Relaxed surfaces of MnO2 (Pnma)

Miller indices refer to the conventional cell with roughly a = 9.2 Å, b = 2.8 Å, c = 4.4 Å. A slab's termination, or an adsorbate's site, needn't be the most stable one. Unless it was free, the lattice is the bulk crystal's, which may come from another functional.

A (001) slab (12 Mn and 24 O atoms), relaxed in r2SCAN+rVV10:
36
Lattice="2.841 0 0 0 9.2254 0 0 0 27.3539" pbc="T T F"
O 2.131 4.259 7.14
O 0.71 6.655 7.319
Mn 0.71 3.49 8.092
Mn 2.131 5.953 8.163
O 2.131 2.496 8.801
O 0.71 4.927 9.112
O 0.71 0.296 9.35
O 2.131 7.216 9.534
Mn 2.131 1.214 10.187
Mn 0.71 7.978 10.471
O 0.71 2.04 11.097
O 2.131 8.914 11.313
O 2.131 4.286 11.588
O 0.71 6.632 11.765
Mn 0.71 3.361 12.421
Mn 2.131 5.838 12.698
O 2.131 2.562 13.352
O 0.71 4.911 13.534
O 0.71 0.298 13.82
O 2.131 7.175 14.002
Mn 2.131 1.225 14.655
Mn 0.71 7.974 14.933
O 0.71 2.019 15.589
O 2.131 8.898 15.766
O 2.131 4.301 16.041
O 0.71 6.652 16.257
Mn 0.71 3.365 16.883
Mn 2.131 5.826 17.167
O 2.131 2.603 17.82
O 0.71 4.909 18.004
O 0.71 0.314 18.242
O 2.131 7.108 18.553
Mn 2.131 1.339 19.191
Mn 0.71 8.102 19.262
O 0.71 2.042 20.035
O 2.131 8.871 20.214

A (101) slab (12 Mn and 24 O atoms), relaxed in r2SCAN+rVV10:
36
Lattice="2.841 0 0 0 10.2451 0 0 0 25.5674" pbc="T T F"
O 0.71 8.566 7.188
O 0.71 1.828 7.781
O 2.131 6.349 8.006
Mn 2.131 8.243 8.25
Mn 2.131 2.973 8.27
O 0.71 4.137 8.463
O 2.131 10.036 8.938
Mn 0.71 5.966 9.182
Mn 0.71 0.829 9.449
O 0.71 7.746 9.525
O 2.131 2.095 9.833
O 2.131 5.545 10.358
O 0.71 0.223 11.181
O 0.71 3.733 11.769
O 2.131 8.291 12.045
Mn 2.131 4.929 12.102
Mn 2.131 10.175 12.383
O 0.71 6.054 12.617
O 2.131 1.697 12.95
Mn 0.71 7.822 13.185
Mn 0.71 2.822 13.465
O 0.71 9.706 13.522
O 2.131 4.019 13.799
O 2.131 7.529 14.386
O 0.71 2.207 15.209
O 0.71 5.656 15.734
O 2.131 0.005 16.043
Mn 2.131 6.922 16.118
Mn 2.131 1.786 16.385
O 0.71 7.96 16.629
O 2.131 3.615 17.104
Mn 0.71 4.778 17.298
Mn 0.71 9.753 17.318
O 0.71 1.402 17.561
O 2.131 5.924 17.787
O 2.131 9.43 18.379

A (102) slab (20 Mn and 40 O atoms, net moment 0.6 μB), relaxed in r2SCAN+rVV10 with the first 24 atoms held:
60
Lattice="2.841 0 0 0 18.9812 0 0 0 26.3326" pbc="T T F"
O 2.131 8.907 11.333
Mn 2.131 12.238 11.278
O 0.71 6.604 11.457
O 0.71 17.825 11.471
O 2.131 4.294 11.883
O 2.131 15.515 11.898
O 0.71 13.212 12.022
Mn 0.71 9.881 12.077
Mn 2.131 17.297 12.578
O 2.131 10.963 12.696
O 0.71 2.189 12.824
Mn 0.71 14.835 12.943
Mn 2.131 3.27 13.443
O 2.131 18.92 13.498
O 0.71 8.857 13.637
O 0.71 16.617 13.622
O 2.131 14.308 14.049
O 2.131 6.548 14.064
Mn 0.71 0.913 14.242
O 0.71 4.245 14.187
Mn 2.131 8.33 14.743
O 2.131 1.995 14.861
O 0.71 12.202 14.99
Mn 0.71 5.868 15.108
O 0.71 16.807 7.137
O 2.131 14.449 7.579
Mn 2.131 16.338 8.126
O 0.71 1.178 8.53
Mn 0.71 13.95 8.701
O 2.131 17.911 9.147
Mn 2.131 2.204 9.264
O 0.71 7.832 9.322
O 0.71 15.602 9.312
O 0.71 3.285 9.722
O 2.131 5.517 9.716
O 2.131 13.194 9.652
Mn 0.71 18.823 9.915
Mn 2.131 7.332 10.317
O 2.131 0.926 10.595
O 0.71 11.167 10.651
Mn 0.71 4.912 10.801
Mn 2.131 13.342 15.629
O 0.71 7.665 15.789
O 2.131 9.9 15.818
O 0.71 18.907 15.814
O 2.131 5.384 16.211
O 2.131 16.605 16.229
Mn 0.71 10.984 16.327
O 0.71 14.252 16.35
Mn 2.131 18.317 16.907
O 2.131 11.991 17.05
O 0.71 3.258 17.118
Mn 0.71 15.893 17.371
Mn 2.131 4.451 17.834
O 2.131 0.956 17.941
O 0.71 17.684 17.982
O 2.131 15.359 18.348
Mn 0.71 2.064 18.417
O 0.71 5.328 18.499
O 2.131 3.033 19.186

A (100) slab (8 Mn and 16 O atoms), relaxed in r2SCAN+rVV10:
24
Lattice="2.841 0 0 0 4.4557 0 0 0 32.0647" pbc="T T F"
O 2.131 0.789 7.167
Mn 0.71 0.14 8.077
O 2.131 3.509 8.776
O 0.71 1.316 9.432
Mn 2.131 2.318 10.169
O 0.71 3.179 11.055
O 2.131 1.261 11.775
Mn 0.71 2.128 12.66
O 2.131 3.099 13.416
O 0.71 0.871 14.035
Mn 2.131 4.36 14.791
O 0.71 3.493 15.686
O 2.131 0.963 16.379
Mn 0.71 0.095 17.273
O 2.131 3.585 18.029
O 0.71 1.357 18.649
Mn 2.131 2.327 19.404
O 0.71 3.194 20.289
O 2.131 1.277 21.01
Mn 0.71 2.138 21.896
O 2.131 3.14 22.632
O 0.71 0.947 23.289
Mn 2.131 4.316 23.988
O 0.71 3.667 24.898

A (001) slab (20 Mn and 40 O atoms), relaxed in r2SCAN+rVV10 with the first 24 atoms held:
60
Lattice="2.841 0 0 0 9.2254 0 0 0 36.2653" pbc="T T F"
O 0.71 0.333 13.824
O 2.131 7.214 13.951
Mn 2.131 1.239 14.679
Mn 0.71 7.986 14.903
O 0.71 2.012 15.631
O 2.131 8.892 15.758
O 2.131 4.28 16.051
O 0.71 6.625 16.179
Mn 0.71 3.373 16.907
Mn 2.131 5.852 17.13
O 2.131 2.601 17.859
O 0.71 4.946 17.986
O 0.71 0.333 18.279
O 2.131 7.214 18.406
Mn 2.131 1.239 19.135
Mn 0.71 7.986 19.358
O 0.71 2.012 20.087
O 2.131 8.892 20.214
O 2.131 4.28 20.507
O 0.71 6.625 20.634
Mn 0.71 3.373 21.363
Mn 2.131 5.852 21.586
O 2.131 2.601 22.315
O 0.71 4.946 22.442
O 2.131 4.26 7.151
O 0.71 6.658 7.297
Mn 0.71 3.505 8.115
Mn 2.131 5.967 8.149
O 2.131 2.525 8.842
O 0.71 4.956 9.113
O 0.71 0.326 9.361
O 2.131 7.247 9.505
Mn 2.131 1.229 10.213
Mn 0.71 7.991 10.455
O 0.71 2.037 11.138
O 2.131 8.913 11.314
O 2.131 4.282 11.595
O 0.71 6.626 11.728
Mn 0.71 3.373 12.446
Mn 2.131 5.852 12.676
O 2.131 2.594 13.393
O 0.71 4.941 13.53
O 0.71 0.328 22.735
O 2.131 7.206 22.872
Mn 2.131 1.239 23.589
Mn 0.71 7.986 23.819
O 0.71 2.013 24.537
O 2.131 8.894 24.67
O 2.131 4.299 24.951
O 0.71 6.65 25.127
Mn 0.71 3.378 25.811
Mn 2.131 5.841 26.052
O 2.131 2.633 26.761
O 0.71 4.939 26.904
O 0.71 0.343 27.152
O 2.131 7.138 27.423
Mn 2.131 1.354 28.116
Mn 0.71 8.117 28.151
O 0.71 2.045 28.969
O 2.131 8.872 29.115
